Relaxed structures: Ta4CoP

In Ta4CoP, every Ta atom was replaced by Ti, Mo or Hf. Each began in the structure of Ta4CoP, and the atoms and the lattice relaxed within its symmetry.

Ta4CoP (I422), relaxed in optB88-vdW (VASP):
{"group": "I422", "cell": {"a": 6.139, "c": 4.961}, "sites": [["Co", "2a", 0, 0, 0], ["P", "2b", 0, 0, 0.5], ["Ta", "8j", 0.1605, 0.3395, 0.75]]}

Ta4CoP (I422), relaxed in HSE06 (our DFT code):
{"group": "I422", "cell": {"a": 6.108, "c": 4.916}, "sites": [["Co", "2a", 0, 0, 0], ["P", "2b", 0, 0, 0.5], ["Ta", "8j", 0.1611, 0.3389, 0.75]]}

Ta4CoP (I422), relaxed in HISS (our DFT code):
{"group": "I422", "cell": {"a": 6.093, "c": 4.898}, "sites": [["Co", "2a", 0, 0, 0], ["P", "2b", 0, 0, 0.5], ["Ta", "8j", 0.1613, 0.3387, 0.75]]}

Ti4CoP (I422), relaxed in PBEsol (our DFT code):
{"group": "I422", "cell": {"a": 5.86, "c": 4.952}, "sites": [["Co", "2a", 0, 0, 0], ["P", "2b", 0, 0, 0.5], ["Ti", "8j", 0.1622, 0.3378, 0.75]]}

Ti4CoP (I422), relaxed in r2SCAN+SOC (our DFT code):
{"group": "I422", "cell": {"a": 5.909, "c": 4.99}, "sites": [["Co", "2a", 0, 0, 0], ["P", "2b", 0, 0, 0.5], ["Ti", "8j", 0.1626, 0.3374, 0.75]]}

Ti4CoP (I422), relaxed in HSE06 (our DFT code):
{"group": "I422", "cell": {"a": 5.857, "c": 5.012}, "sites": [["Co", "2a", 0, 0, 0], ["P", "2b", 0, 0, 0.5], ["Ti", "8j", 0.1639, 0.3361, 0.75]]}

Ti4CoP (I422), relaxed in HISS (our DFT code):
{"group": "I422", "cell": {"a": 5.836, "c": 4.99}, "sites": [["Co", "2a", 0, 0, 0], ["P", "2b", 0, 0, 0.5], ["Ti", "8j", 0.1642, 0.3358, 0.75]]}

Mo4CoP (I422), relaxed in PBEsol (our DFT code):
{"group": "I422", "cell": {"a": 5.895, "c": 4.704}, "sites": [["Co", "2a", 0, 0, 0], ["Mo", "8j", 0.1565, 0.3435, 0.75], ["P", "2b", 0, 0, 0.5]]}

Mo4CoP (I422), relaxed in optB88-vdW (VASP):
{"group": "I422", "cell": {"a": 5.947, "c": 4.767}, "sites": [["Co", "2a", 0, 0, 0], ["Mo", "8j", 0.1549, 0.3451, 0.75], ["P", "2b", 0, 0, 0.5]]}

Mo4CoP (I422), relaxed in r2SCAN+SOC (our DFT code):
{"group": "I422", "cell": {"a": 5.925, "c": 4.728}, "sites": [["Co", "2a", 0, 0, 0], ["Mo", "8j", 0.1569, 0.3431, 0.75], ["P", "2b", 0, 0, 0.5]]}

Mo4CoP (I422), relaxed in HSE06 (our DFT code):
{"group": "I422", "cell": {"a": 5.911, "c": 4.664}, "sites": [["Co", "2a", 0, 0, 0], ["Mo", "8j", 0.1577, 0.3423, 0.75], ["P", "2b", 0, 0, 0.5]]}

Mo4CoP (I422), relaxed in HISS (our DFT code):
{"group": "I422", "cell": {"a": 5.902, "c": 4.626}, "sites": [["Co", "2a", 0, 0, 0], ["Mo", "8j", 0.1595, 0.3405, 0.75], ["P", "2b", 0, 0, 0.5]]}

Hf4CoP (I422), relaxed in PBEsol (our DFT code):
{"group": "I422", "cell": {"a": 6.224, "c": 5.325}, "sites": [["Co", "2a", 0, 0, 0], ["Hf", "8j", 0.1649, 0.3351, 0.75], ["P", "2b", 0, 0, 0.5]]}

Hf4CoP (I422), relaxed in r2SCAN+SOC (our DFT code):
{"group": "I422", "cell": {"a": 6.262, "c": 5.38}, "sites": [["Co", "2a", 0, 0, 0], ["Hf", "8j", 0.1653, 0.3347, 0.75], ["P", "2b", 0, 0, 0.5]]}

Hf4CoP (I422), relaxed in HSE06 (our DFT code):
{"group": "I422", "cell": {"a": 6.257, "c": 5.429}, "sites": [["Co", "2a", 0, 0, 0], ["Hf", "8j", 0.1662, 0.3338, 0.75], ["P", "2b", 0, 0, 0.5]]}

Hf4CoP (I422), relaxed in HISS (our DFT code):
{"group": "I422", "cell": {"a": 6.242, "c": 5.421}, "sites": [["Co", "2a", 0, 0, 0], ["Hf", "8j", 0.1663, 0.3337, 0.75], ["P", "2b", 0, 0, 0.5]]}

Mo4CoP (I422), held on the lattice of Ta4CoP, relaxed in r2SCAN (our DFT code):
{"group": "I422", "cell": {"a": 6.112, "c": 4.93}, "sites": [["Co", "2a", 0, 0, 0], ["Mo", "8j", 0.1563, 0.3437, 0.75], ["P", "2b", 0, 0, 0.5]]}

Mo4CoP (I422), held on the lattice of Ta4CoP, relaxed in PBEsol (our DFT code):
{"group": "I422", "cell": {"a": 6.08, "c": 4.908}, "sites": [["Co", "2a", 0, 0, 0], ["Mo", "8j", 0.1564, 0.3436, 0.75], ["P", "2b", 0, 0, 0.5]]}

Mo4CoP (I422), held on the lattice of Ta4CoP, relaxed in r2SCAN+SOC (our DFT code):
{"group": "I422", "cell": {"a": 6.109, "c": 4.928}, "sites": [["Co", "2a", 0, 0, 0], ["Mo", "8j", 0.1562, 0.3438, 0.75], ["P", "2b", 0, 0, 0.5]]}

Mo4CoP (I422), held on the lattice of Ta4CoP, relaxed in HSE06 (our DFT code):
{"group": "I422", "cell": {"a": 6.108, "c": 4.916}, "sites": [["Co", "2a", 0, 0, 0], ["Mo", "8j", 0.1518, 0.3482, 0.75], ["P", "2b", 0, 0, 0.5]]}

Mo4CoP (I422), held on the lattice of Ta4CoP, relaxed in HISS (our DFT code):
{"group": "I422", "cell": {"a": 6.094, "c": 4.897}, "sites": [["Co", "2a", 0, 0, 0], ["Mo", "8j", 0.1565, 0.3435, 0.75], ["P", "2b", 0, 0, 0.5]]}
